Relaxed structures: Immm K2PtS2(001) on P-1 HfZrO4(001) [baddeleyite (001)]

2 cells of K2PtS2(001) on 2 of HfZrO4(001), with [010] along [1-10]; the film is strained by +3.4% and +0.9% in the plane and −1.0% along its normal. The learned potential PET-MAD placed the film on the substrate, for up to three pairs of terminations. DFT then relaxed up to 6 Å on each side of the interface, with the rest of the substrate held and the rest of the film rigid, and the same atoms of each slab alone.

The interface (16 Hf, 20 K, 64 O, 10 Pt, 20 S and 16 Zr atoms), relaxed in r2SCAN+rVV10:
146
Lattice="-5.1058 5.1936 0 -5.1307 -5.1936 0 0 0 57.6" pbc="T T F"
O -7.438 -1.474 6.919
O -2.32 -1.474 6.919
O -5.143 -4.119 7.261
O -5.13 1.075 7.261
Zr -8.68 -0.184 7.815
Zr -3.561 -0.184 7.815
Hf -6.309 -2.714 8.096
Hf -6.297 2.479 8.096
O -4.774 -1.516 8.578
O -4.761 3.677 8.578
O -7.875 1.356 8.985
O -2.757 1.356 8.985
O -7.499 -1.195 9.489
O -2.381 -1.195 9.489
O -5.559 -3.468 10.025
O -5.547 1.725 10.025
Hf -3.865 -2.338 10.4
Hf -3.852 2.856 10.4
Zr -6.73 0.26 10.782
Zr -1.612 0.26 10.782
O -5.064 -0.885 11.146
O -5.051 4.308 11.146
O -8.319 1.36 11.741
O -3.2 1.36 11.741
O -7.856 -1.332 12.051
O -2.737 -1.332 12.051
O -6.02 0.894 12.737
O -0.902 0.894 12.737
Zr -9.411 -0.194 13.012
Zr -4.292 -0.194 13.012
Hf -7.201 -2.783 13.44
Hf -7.189 2.41 13.44
O -5.474 -1.713 13.717
O -5.461 3.48 13.717
O -8.753 1.296 14.421
O -3.635 1.296 14.421
O -8.27 -1.251 14.637
O -3.152 -1.251 14.637
O -6.444 -3.435 15.34
O -6.431 1.758 15.34
Hf -4.716 -2.366 15.617
Hf -4.704 2.828 15.617
Zr -7.612 0.239 16.045
Zr -2.494 0.239 16.045
O -5.885 -0.85 16.32
O -5.872 4.344 16.32
O -4.086 -3.826 17.033
O -4.074 1.368 17.033
O -8.694 -1.334 17.249
O -3.575 -1.334 17.249
O -6.883 0.883 17.961
O -1.764 0.883 17.961
Zr -5.155 -0.206 18.236
Zr -5.142 4.988 18.236
Hf -2.945 -2.794 18.664
Hf -2.933 2.399 18.664
O -6.336 -1.725 18.941
O -6.324 3.469 18.941
O -4.51 -3.909 19.645
O -4.497 1.284 19.645
O -4.014 -1.262 19.86
O -4.002 3.932 19.86
O -7.294 1.747 20.564
O -2.175 1.747 20.564
Hf -5.579 -2.377 20.841
Hf -5.566 2.817 20.841
Zr -8.475 0.228 21.269
Zr -3.357 0.228 21.269
O -6.747 -0.861 21.544
O -1.629 -0.861 21.544
O -4.913 -3.843 22.202
O -4.918 1.362 22.236
O -4.433 -1.349 22.518
O -4.441 3.864 22.576
O -7.701 0.902 23.158
O -2.621 0.896 23.166
Zr -6.035 -0.252 23.487
Zr -0.913 -0.19 23.488
Hf -3.783 -2.833 23.883
Hf -3.793 2.368 23.906
O -7.227 -1.732 24.202
O -2.053 -1.694 24.282
O -5.356 -3.882 24.671
O -5.315 1.244 24.8
O -4.85 -1.321 25.197
O -4.812 3.935 25.501
O -8.036 1.539 25.796
O -2.946 1.572 25.795
Hf -6.349 -2.597 26.058
Hf -6.547 2.856 26.207
Zr -4.306 0.298 26.46
Zr -8.888 0.023 26.777
O -7.138 -0.985 26.942
O -2.708 -1.014 27.087
O -5.281 -3.767 27.299
O -5.454 1.628 27.355
K -4.056 -2.289 29.074
K -1.625 0.295 29.095
S -8.864 -0.129 29.684
Pt -6.589 0.197 30.342
Pt -4.013 2.781 30.325
S -6.39 2.588 30.421
S -6.779 -2.174 30.512
S -4.271 0.452 30.706
K -4.013 -2.374 32.282
K -1.448 0.187 32.273
K -7.847 -1.105 33.219
K -5.349 1.561 33.318
Pt -5.309 -3.689 35.083
S -5.114 -1.306 35.085
Pt -2.744 -1.093 35.083
S -2.548 1.291 35.085
S -8.043 1.717 35.086
S -5.478 4.313 35.086
K -7.863 -1.092 36.847
K -5.298 1.504 36.847
K -4.026 -2.389 37.931
K -1.461 0.208 37.931
S -6.773 -2.178 39.694
S -8.949 -0.007 39.693
Pt -6.579 0.206 39.691
S -4.208 0.418 39.694
S -6.384 2.589 39.693
Pt -4.014 2.803 39.691
K -4.028 -2.391 41.455
K -1.462 0.206 41.455
K -7.862 -1.091 42.539
K -5.297 1.506 42.539
Pt -5.309 -3.689 44.299
S -5.114 -1.306 44.301
Pt -2.744 -1.093 44.299
S -2.548 1.291 44.301
S -8.043 1.717 44.302
S -5.478 4.313 44.302
K -7.864 -1.093 46.102
K -5.299 1.504 46.102
K -4.028 -2.386 47.088
K -1.463 0.211 47.088
S -6.775 -2.173 48.979
S -8.946 -0.015 48.977
Pt -6.578 0.203 48.975
S -4.21 0.423 48.979
S -6.381 2.582 48.977
Pt -4.013 2.8 48.975
K -4.021 -2.39 50.416
K -1.455 0.207 50.416

The strained slab of Immm K2PtS2(001) alone (20 K, 10 Pt and 20 S atoms), relaxed in r2SCAN+rVV10:
50
Lattice="-5.1058 5.1936 0 -5.1307 -5.1936 0 0 0 34.56" pbc="T T F"
K -3.938 -2.489 6.556
K -1.374 0.109 6.559
S -6.69 -2.27 8
S -8.86 -0.111 7.999
Pt -6.493 0.107 7.987
S -4.125 0.327 7.999
S -6.294 2.485 7.999
Pt -3.926 2.704 7.987
K -3.939 -2.489 9.87
K -1.375 0.109 9.87
K -7.776 -1.192 10.841
K -5.211 1.406 10.842
Pt -5.223 -3.788 12.668
S -5.027 -1.404 12.67
Pt -2.658 -1.191 12.668
S -2.462 1.192 12.67
S -7.957 1.618 12.671
S -5.392 4.215 12.671
K -7.777 -1.191 14.432
K -5.212 1.406 14.432
K -3.94 -2.487 15.515
K -1.375 0.109 15.515
S -6.687 -2.277 17.279
S -8.863 -0.106 17.278
Pt -6.493 0.107 17.276
S -4.122 0.32 17.279
S -6.298 2.491 17.278
Pt -3.928 2.704 17.276
K -3.942 -2.489 19.04
K -1.376 0.107 19.04
K -7.776 -1.189 20.123
K -5.21 1.408 20.123
Pt -5.223 -3.788 21.884
S -5.027 -1.404 21.886
Pt -2.658 -1.191 21.884
S -2.462 1.192 21.886
S -7.957 1.618 21.887
S -5.392 4.215 21.887
K -7.778 -1.192 23.687
K -5.212 1.405 23.687
K -3.942 -2.484 24.673
K -1.377 0.113 24.673
S -6.689 -2.272 26.564
S -8.86 -0.114 26.561
Pt -6.492 0.105 26.559
S -4.124 0.325 26.564
S -6.295 2.483 26.561
Pt -3.927 2.701 26.559
K -3.935 -2.488 28.001
K -1.369 0.109 28.001

The interface (16 Hf, 20 K, 64 O, 10 Pt, 20 S and 16 Zr atoms), relaxed in r2SCAN+rVV10:
146
Lattice="-5.1058 5.1936 0 -5.1307 -5.1936 0 0 0 57.6" pbc="T T F"
O -7.01 -1.061 6.834
O -1.892 -1.061 6.834
O -4.662 -3.581 7.155
O -4.649 1.612 7.155
Hf -3.125 -2.327 7.758
Hf -3.113 2.866 7.758
Zr -5.858 0.219 7.963
Zr -0.74 0.219 7.963
O -4.362 -1.016 8.499
O -4.349 4.178 8.499
O -7.433 1.336 8.894
O -2.315 1.336 8.894
O -7.093 -1.351 9.417
O -1.974 -1.351 9.417
O -5.138 -4.221 9.934
O -5.126 0.973 9.934
Zr -8.574 -0.189 10.327
Zr -3.456 -0.189 10.327
Hf -6.318 -2.779 10.71
Hf -6.305 2.415 10.71
O -4.654 -1.647 11.074
O -4.642 3.546 11.074
O -7.881 1.329 11.661
O -2.763 1.329 11.661
O -7.433 -1.22 11.978
O -2.314 -1.22 11.978
O -5.581 -3.424 12.649
O -5.569 1.769 12.649
Hf -3.854 -2.354 12.926
Hf -3.841 2.839 12.926
Zr -6.75 0.25 13.354
Zr -1.632 0.25 13.354
O -5.022 -0.838 13.629
O -5.01 4.355 13.629
O -8.329 1.379 14.341
O -3.211 1.379 14.341
O -7.831 -1.323 14.557
O -2.713 -1.323 14.557
O -6.02 0.894 15.269
O -0.902 0.894 15.269
Zr -9.411 -0.194 15.545
Zr -4.292 -0.194 15.545
Hf -7.201 -2.783 15.973
Hf -7.189 2.41 15.973
O -5.474 -1.713 16.25
O -5.461 3.48 16.25
O -8.753 1.296 16.953
O -3.635 1.296 16.953
O -8.27 -1.251 17.169
O -3.152 -1.251 17.169
O -6.444 -3.435 17.873
O -6.431 1.758 17.873
Hf -4.716 -2.366 18.15
Hf -4.704 2.828 18.15
Zr -7.612 0.239 18.578
Zr -2.494 0.239 18.578
O -5.885 -0.85 18.853
O -5.872 4.344 18.853
O -4.086 -3.826 19.565
O -4.074 1.368 19.565
O -8.694 -1.334 19.781
O -3.575 -1.334 19.781
O -6.883 0.883 20.493
O -1.764 0.883 20.493
Zr -5.155 -0.206 20.768
Zr -5.142 4.988 20.768
Hf -2.945 -2.794 21.196
Hf -2.933 2.399 21.196
O -6.336 -1.725 21.474
O -6.324 3.469 21.474
O -4.488 -3.926 22.146
O -4.484 1.278 22.16
O -4.01 -1.261 22.441
O -4.018 3.909 22.47
O -7.28 1.722 23.071
O -2.138 1.707 23.062
Hf -5.588 -2.365 23.386
Hf -5.601 2.818 23.416
Zr -8.462 0.221 23.786
Zr -3.348 0.269 23.824
O -6.764 -0.891 24.103
O -1.631 -0.886 24.195
O -4.852 -3.818 24.699
O -4.847 1.42 24.73
O -4.446 -1.309 25.116
O -4.424 3.913 25.314
O -7.573 1.027 25.629
O -2.469 1.077 25.696
Zr -6.03 -0.191 26.067
Zr -0.934 -0.149 26.136
Hf -3.685 -2.828 26.292
Hf -3.684 2.412 26.536
O -7.079 -1.674 26.887
O -2.214 -1.521 26.942
O -4.812 0.854 27.233
O -4.966 -3.982 27.264
K -3.458 -0.321 29.033
K -6.1 -2.692 29.127
S -3.98 2.908 29.3
Pt -8.692 -0.102 30.216
Pt -6.146 2.499 30.223
S -6.322 0.127 30.258
S -0.821 -0.313 30.48
S -3.331 -2.996 30.754
K -3.546 -0.223 32.245
K -6.066 -2.78 32.271
K -4.819 3.729 33.128
K -7.28 1.021 33.261
S -4.993 -3.88 35.046
S -7.169 -1.709 35.045
Pt -4.799 -1.496 35.043
S -2.427 -1.283 35.046
S -4.603 0.888 35.045
Pt -2.233 1.101 35.043
K -7.353 1.101 36.807
K -4.788 3.698 36.807
K -6.082 -2.792 37.891
K -3.516 -0.195 37.891
S -3.333 -3.007 39.653
S -0.768 -0.41 39.653
Pt -8.634 -0.197 39.651
S -6.263 0.015 39.654
Pt -6.069 2.399 39.651
S -3.698 2.612 39.654
K -6.083 -2.794 41.415
K -3.518 -0.197 41.415
K -7.352 1.103 42.499
K -4.786 3.7 42.499
S -4.993 -3.88 44.262
S -7.169 -1.709 44.261
Pt -4.799 -1.496 44.259
S -2.427 -1.283 44.262
S -4.603 0.888 44.261
Pt -2.233 1.101 44.259
K -7.354 1.1 46.062
K -4.788 3.697 46.062
K -6.083 -2.789 47.048
K -3.518 -0.192 47.048
S -3.33 -3.015 48.937
S -0.765 -0.418 48.937
Pt -8.633 -0.2 48.935
S -6.265 0.02 48.939
Pt -6.068 2.397 48.935
S -3.7 2.617 48.939
K -6.076 -2.793 50.376
K -3.511 -0.196 50.376
